Relaxed surfaces of Ba3In2O6 (I4/mmm)

Miller indices refer to the conventional cell with roughly a = 4.2 Å, c = 21.7 Å. A slab's termination, or an adsorbate's site, needn't be the most stable one. Unless it was free, the lattice is the bulk crystal's, which may come from another functional.

A (001) slab (3 Ba, 2 In and 6 O atoms), relaxed in r2SCAN:
11
Lattice="4.193 0 0 0 4.193 0 0 0 24.3938" pbc="T T F"
O 0 0 7.913
Ba 2.097 2.097 8.233
In 0 0 9.97
O 2.097 0 10.371
O 0 2.097 10.371
Ba 2.097 2.097 12.197
O 2.097 0 14.023
O 0 2.097 14.023
In 0 0 14.424
Ba 2.097 2.097 16.161
O 0 0 16.48

A (001) slab (6 Ba, 4 In and 12 O atoms), relaxed in r2SCAN with the first 12 atoms held:
22
Lattice="4.193 0 0 0 4.193 0 0 0 35.2113" pbc="T T F"
Ba 2.097 2.097 12.197
O 2.097 0 14.013
O 0 2.097 14.013
In 0 0 14.422
Ba 2.097 2.097 16.161
O 0 0 16.494
O 2.097 2.097 18.718
Ba 0 0 19.051
In 2.097 2.097 20.789
O 2.097 0 21.198
O 0 2.097 21.198
Ba 0 0 23.014
O 0 0 7.913
Ba 2.097 2.097 8.233
In 0 0 9.97
O 2.097 0 10.371
O 0 2.097 10.371
O 2.097 0 24.84
O 0 2.097 24.84
In 2.097 2.097 25.242
Ba 0 0 26.978
O 2.097 2.097 27.298
